Relaxed point defects in CsNdS2 (R-3m)

Each is one defect in a periodic cell, named by the atoms that it adds and removes. Nearby atoms may have rearranged, and its site needn't be the most stable one. Unless it was free, the lattice is the bulk crystal's, which may come from another functional.

P in place of one S atom (Cs12Nd12PS23, charge +1), relaxed in r2SCAN+rVV10:
48
Lattice="-8.4162 2.4295 -8.053 -2.1041 -8.5034 -8.053 -10.5203 1.2148 8.053" pbc="T T T"
Cs -10.508 -6.065 -16.075
S -8.92 -5.149 -12.905
Nd -10.759 -3.287 -12.04
P -10.091 -5.825 -11.065
S -6.242 -6.148 -10.562
S -8.447 -2.331 -10.561
S -12.774 -2.35 -10.479
Cs -16.826 -4.881 -8.092
Cs -12.59 -4.847 -8.063
Cs -8.369 -4.831 -8.074
Cs -14.785 -1.247 -7.971
Cs -10.523 -1.19 -8.045
S -8.436 -7.308 -5.562
S -4.259 -7.193 -5.568
S -10.548 -3.651 -5.562
S -8.359 -0.091 -5.569
S -12.606 0.011 -5.555
S -14.797 -3.638 -5.526
S -6.304 -3.638 -5.537
Nd -10.457 1.251 -4.144
Nd -14.671 -6.072 -4.028
Nd -10.525 -6.076 -4.036
Nd -6.377 -6.074 -4.047
Nd -8.45 -2.483 -4.046
Nd -12.626 -2.419 -4.042
Nd -4.197 -2.424 -4.041
Nd -6.123 0.831 -3.986
Nd -14.722 1.208 -4.043
Nd -16.86 -2.443 -3.904
S -8.454 -4.88 -2.487
S -12.601 -4.839 -2.507
S -14.755 -1.23 -2.518
S -10.5 -1.162 -2.543
S -2.097 -1.21 -2.518
S -16.804 2.44 -2.508
S -12.569 2.422 -2.544
S -6.317 -1.384 -2.426
Cs -12.58 0.027 -0.076
Cs -14.738 -3.624 -0.017
Cs -10.537 -3.627 -0.039
Cs -16.82 -0.017 -0.018
Cs -8.389 0.025 -0.01
Cs -4.188 -0.014 0.008
S -12.61 -2.304 2.428
S -14.614 1.165 2.43
S -8.446 -2.49 2.525
S -10.484 1.236 2.465
Nd -10.491 -1.166 4.025

P in place of one S atom (Cs12Nd12PS23, charge +3), loosely relaxed in r2SCAN+rVV10:
48
Lattice="-8.4162 2.4295 -8.053 -2.1041 -8.5034 -8.053 -10.5203 1.2148 8.053" pbc="T T T"
S -8.696 -5.219 -13.305
Nd -10.697 -3.445 -12.153
P -10.087 -6.377 -12.105
S -8.528 -2.5 -10.576
S -12.644 -2.457 -10.516
S -6.106 -6.05 -10.436
Cs -10.522 -1.157 -8.053
Cs -8.397 -4.869 -7.992
Cs -16.92 -4.839 -8.008
Cs -12.66 -4.849 -7.97
Cs -14.778 -1.3 -7.994
Cs -6.361 -1.157 -8.02
S -4.36 -7.187 -5.571
S -12.744 0.003 -5.576
S -8.449 -7.289 -5.527
S -14.775 -3.643 -5.492
S -10.494 -3.571 -5.529
S -6.384 -3.564 -5.511
S -8.316 0.401 -5.295
Nd -10.881 1.282 -4.134
Nd -14.545 -6.087 -4.035
Nd -10.515 -6.051 -4.027
Nd -6.398 -6.02 -4.026
Nd -4.176 -2.514 -4.026
Nd -12.632 -2.415 -4.013
Nd -14.857 1.236 -3.997
Nd -16.787 -2.408 -3.89
Nd -8.44 -2.439 -3.924
Nd -5.622 0.857 -3.797
S -10.525 -1.063 -2.567
S -12.58 -4.805 -2.504
S -8.465 -4.8 -2.477
S -14.764 -1.191 -2.477
S -2.129 -1.215 -2.526
S -16.876 2.464 -2.469
S -12.705 2.484 -2.479
S -6.253 -1.368 -2.401
Cs -12.727 -7.199 -0.063
Cs -12.55 -0.02 -0.058
Cs -10.537 -3.61 -0.023
Cs -14.709 -3.543 0.04
Cs -8.391 -0.058 0.056
Cs -4.202 -0.017 0.052
S -14.507 1.09 2.392
S -12.598 -2.421 2.48
S -10.454 1.19 2.493
S -8.473 -2.503 2.551
Nd -10.512 -1.207 4.073

P in place of one S atom (Cs12Nd12PS23, charge +2, atomic moments summing to 0.5 μB), loosely relaxed in r2SCAN+rVV10:
48
Lattice="-8.4162 2.4295 -8.053 -2.1041 -8.5034 -8.053 -10.5203 1.2148 8.053" pbc="T T T"
Cs -10.519 -6.071 -16.093
S -8.884 -5.126 -12.983
Nd -10.755 -3.201 -12.113
P -9.955 -5.746 -11.218
S -6.296 -6.155 -10.576
S -8.48 -2.373 -10.574
S -12.743 -2.347 -10.491
Cs -16.823 -4.87 -8.094
Cs -4.231 -4.859 -8.071
Cs -6.324 -1.232 -8.071
Cs -12.633 -4.827 -8.023
Cs -8.396 -4.846 -8.035
Cs -14.778 -1.241 -7.987
Cs -10.509 -1.183 -8.047
S -8.427 -7.303 -5.557
S -10.54 -3.645 -5.559
S -12.627 0 -5.557
S -4.208 -7.229 -5.509
S -14.794 -3.628 -5.513
S -6.31 -3.64 -5.544
S -8.367 -0.028 -5.51
Nd -10.592 1.175 -4.164
Nd -6.048 0.793 -4.063
Nd -14.659 -6.073 -4.027
Nd -10.516 -6.07 -4.031
Nd -6.37 -6.07 -4.037
Nd -8.444 -2.479 -4.038
Nd -12.627 -2.449 -4.027
Nd -4.194 -2.423 -4.043
Nd -14.748 1.224 -4.027
Nd -16.82 -2.42 -3.894
S -8.438 -4.87 -2.49
S -12.604 -4.844 -2.499
S -14.749 -1.226 -2.507
S -10.503 -1.163 -2.545
S -2.099 -1.21 -2.522
S -16.811 2.442 -2.499
S -12.573 2.421 -2.545
S -6.3 -1.356 -2.442
Cs -12.561 0.037 -0.094
Cs -10.527 -3.629 -0.041
Cs -8.393 -0.021 0.029
Cs -4.176 -0.003 0.005
S -12.6 -2.253 2.388
S -14.563 1.147 2.389
S -8.437 -2.491 2.539
S -10.479 1.24 2.477
Nd -10.487 -1.153 4.027
